Relaxed structures: R-3m PtCoO2(0001) on C2/m In2Ge2O7(010)

9 cells of PtCoO2(0001) on 2 of In2Ge2O7(010), with [10-10] along [001]; the film is strained by +4.1% and +0.4% in the plane and −0.7% along its normal. The learned potential PET-MAD placed the film on the substrate, for up to three pairs of terminations. DFT then relaxed up to 6 Å on each side of the interface, with the rest of the substrate held and the rest of the film rigid, and the same atoms of each slab alone.

The interface (18 Co, 20 Ge, 20 In, 106 O and 18 Pt atoms), relaxed in r2SCAN+rVV10:
182
Lattice="4.9385 0 0 2.0825 13.077 0 0 0 46.08" pbc="T T F"
O 0.713 1.854 6.814
O 2.793 4.686 6.81
O 4.223 8.393 6.814
O 6.304 11.224 6.81
In 4.224 3.272 7.025
In 2.796 9.811 7.025
O 2.47 0.001 7.894
O 1.042 6.54 7.894
Ge 1.623 1.478 8.278
Ge 1.888 5.064 8.278
Ge 5.133 8.017 8.278
Ge 5.399 11.602 8.278
O 2.998 2.545 8.574
O 5.451 3.999 8.575
O 1.57 9.083 8.574
O 4.023 10.538 8.575
O 0.666 1.473 9.761
O 2.844 5.066 9.76
O 4.176 8.011 9.761
O 6.354 11.605 9.76
In 4.224 3.271 10.175
In 2.796 9.809 10.175
In 4.938 0.001 11.118
In 3.51 6.539 11.118
O 3.551 1.701 11.403
O 4.896 4.838 11.404
O 2.123 8.24 11.403
O 3.468 11.377 11.404
O 1.216 0.591 12.838
Ge 2.546 1.733 12.838
O 1.755 3.269 12.838
Ge 0.964 4.805 12.838
O 2.294 5.948 12.838
O 4.726 7.129 12.838
Ge 6.057 8.272 12.838
O 5.266 9.808 12.838
Ge 4.475 11.344 12.838
O 5.805 12.486 12.838
O 3.518 1.696 14.302
O 4.931 4.842 14.302
O 2.09 8.235 14.302
O 3.503 11.38 14.302
In 0 0 14.543
In 3.51 6.538 14.543
In 4.224 3.269 15.538
In 2.796 9.808 15.538
O 0.707 1.573 15.779
O 2.804 4.966 15.779
O 4.217 8.111 15.779
O 6.314 11.504 15.779
O 2.469 0 17.242
Ge 1.678 1.536 17.242
O 3.009 2.679 17.242
O 5.441 3.86 17.242
Ge 1.832 5.003 17.242
O 1.041 6.538 17.242
Ge 5.189 8.074 17.242
O 1.58 9.217 17.242
O 4.013 10.398 17.242
Ge 5.343 11.541 17.242
O 0.707 1.573 18.706
O 2.804 4.966 18.706
O 4.217 8.111 18.706
O 6.314 11.504 18.706
In 4.224 3.269 18.947
In 2.796 9.808 18.947
In 0 0 19.942
In 3.51 6.538 19.942
O 3.518 1.696 20.183
O 4.931 4.842 20.183
O 2.09 8.235 20.183
O 3.503 11.38 20.183
O 1.216 0.591 21.647
Ge 2.546 1.733 21.647
O 1.755 3.269 21.647
Ge 0.964 4.805 21.647
O 2.294 5.948 21.647
O 4.726 7.129 21.647
Ge 6.057 8.272 21.647
O 5.266 9.808 21.647
Ge 4.475 11.344 21.647
O 5.805 12.486 21.647
O 3.558 1.745 23.064
O 4.899 4.87 23.092
O 2.122 8.206 23.092
O 3.464 11.331 23.064
In 0 -0.001 23.382
In 3.511 6.538 23.363
In 4.24 3.33 24.3
In 2.782 9.745 24.3
O 0.62 1.65 24.622
O 6.404 11.424 24.624
O 2.777 5.187 24.793
O 4.248 7.888 24.792
O 2.473 -0.001 25.192
Ge 1.796 1.422 25.91
O 3.083 2.611 25.92
O 3.939 10.464 25.92
Ge 5.228 11.652 25.912
O 5.563 4.017 25.972
O 1.461 9.058 25.977
Ge 1.937 5.141 26.342
Ge 5.087 7.93 26.341
O 1.042 6.536 27.113
O 0.976 1.186 27.428
In 4.466 3.048 27.449
O 6.041 11.881 27.434
O 3.212 4.925 27.521
O 3.812 8.147 27.52
In 2.564 10.022 27.452
Pt 1.198 0.87 29.489
Pt 3.343 5.041 29.544
Pt 5.978 6.537 29.473
Pt 3.677 8.034 29.545
Pt 5.815 12.212 29.491
Pt 3.609 2.137 29.626
Pt 0.971 3.655 29.583
Pt 6.045 9.426 29.588
Pt 3.405 10.949 29.629
O 1.21 0.74 31.517
O 3.527 5.079 31.544
O 5.976 6.543 31.484
O 3.487 8.001 31.543
O 5.8 12.352 31.519
O 3.61 2.179 31.677
O 1.135 3.639 31.65
O 5.893 9.45 31.651
O 3.411 10.916 31.676
Co 2.857 0.72 32.521
Co 0.348 2.168 32.54
Co 5.201 5.08 32.502
Co 2.695 6.531 32.48
Co 5.122 7.985 32.513
Co 2.619 9.436 32.543
Co 2.525 12.347 32.514
Co 2.77 3.629 32.554
Co 5.042 10.897 32.551
O 4.334 6.517 33.445
O 4.509 0.698 33.462
O 2.002 2.15 33.479
O 4.441 3.628 33.478
O 1.909 5.096 33.458
O 1.839 7.955 33.454
O 4.276 9.415 33.48
O 1.767 10.888 33.477
O 4.169 12.342 33.469
Pt 4.517 0.711 35.465
Pt 2.004 2.164 35.465
Pt 4.431 3.617 35.465
Pt 1.919 5.07 35.465
Pt 4.345 6.523 35.465
Pt 1.833 7.976 35.465
Pt 4.259 9.429 35.465
Pt 1.747 10.882 35.465
Pt 4.173 12.335 35.465
O 4.514 0.713 37.437
O 2.002 2.166 37.437
O 4.428 3.619 37.437
O 1.916 5.072 37.437
O 4.342 6.525 37.437
O 1.83 7.978 37.437
O 4.256 9.431 37.437
O 1.744 10.884 37.437
O 4.17 12.337 37.437
Co 1.231 0.702 38.409
Co 3.658 2.155 38.409
Co 1.145 3.608 38.409
Co 3.572 5.061 38.409
Co 1.059 6.514 38.409
Co 3.486 7.967 38.409
Co 5.912 9.42 38.409
Co 3.4 10.873 38.409
Co 5.826 12.326 38.409
O 2.882 0.697 39.256
O 0.37 2.15 39.256
O 2.796 3.603 39.256
O 5.222 5.056 39.256
O 2.71 6.509 39.256
O 5.136 7.962 39.256
O 2.624 9.415 39.256
O 5.05 10.868 39.256
O 2.538 12.321 39.256

The strained slab of R-3m PtCoO2(0001) alone (18 Co, 36 O and 18 Pt atoms), relaxed in r2SCAN+rVV10:
72
Lattice="4.9385 0 0 2.0825 13.077 0 0 0 23.04" pbc="T T F"
Pt 1.229 0.708 6.696
Pt 3.655 2.161 6.696
Pt 1.143 3.613 6.696
Pt 3.569 5.066 6.696
Pt 1.057 6.52 6.696
Pt 3.483 7.972 6.696
Pt 5.91 9.426 6.696
Pt 3.397 10.878 6.696
Pt 5.824 12.331 6.696
O 1.215 0.728 8.705
O 3.641 2.181 8.705
O 1.129 3.634 8.706
O 3.555 5.088 8.706
O 1.043 6.54 8.705
O 3.469 7.993 8.705
O 5.895 9.446 8.705
O 3.383 10.899 8.706
O 5.809 12.352 8.706
Co 2.869 0.718 9.646
Co 0.356 2.171 9.646
Co 2.783 3.624 9.646
Co 5.209 5.077 9.646
Co 2.697 6.53 9.646
Co 5.123 7.983 9.646
Co 2.611 9.436 9.646
Co 5.037 10.889 9.646
Co 2.525 12.342 9.646
O 4.523 0.706 10.592
O 2.011 2.159 10.592
O 4.437 3.612 10.592
O 1.925 5.065 10.592
O 4.351 6.518 10.592
O 1.839 7.971 10.592
O 4.265 9.424 10.592
O 1.753 10.877 10.592
O 4.179 12.33 10.592
Pt 4.521 0.708 12.591
Pt 2.009 2.161 12.591
Pt 4.435 3.614 12.591
Pt 1.923 5.067 12.591
Pt 4.349 6.52 12.591
Pt 1.837 7.973 12.591
Pt 4.263 9.426 12.591
Pt 1.751 10.879 12.591
Pt 4.177 12.332 12.591
O 4.518 0.71 14.562
O 2.006 2.163 14.562
O 4.432 3.616 14.562
O 1.92 5.069 14.562
O 4.346 6.522 14.562
O 1.834 7.975 14.562
O 4.26 9.428 14.562
O 1.748 10.881 14.562
O 4.174 12.334 14.562
Co 1.235 0.699 15.534
Co 3.662 2.152 15.534
Co 1.149 3.605 15.534
Co 3.576 5.058 15.534
Co 1.063 6.511 15.534
Co 3.49 7.964 15.534
Co 5.916 9.417 15.534
Co 3.404 10.87 15.534
Co 5.83 12.323 15.534
O 2.886 0.694 16.381
O 0.374 2.147 16.381
O 2.8 3.6 16.381
O 5.226 5.053 16.381
O 2.714 6.506 16.381
O 5.14 7.959 16.381
O 2.628 9.412 16.381
O 5.054 10.865 16.381
O 2.542 12.318 16.381
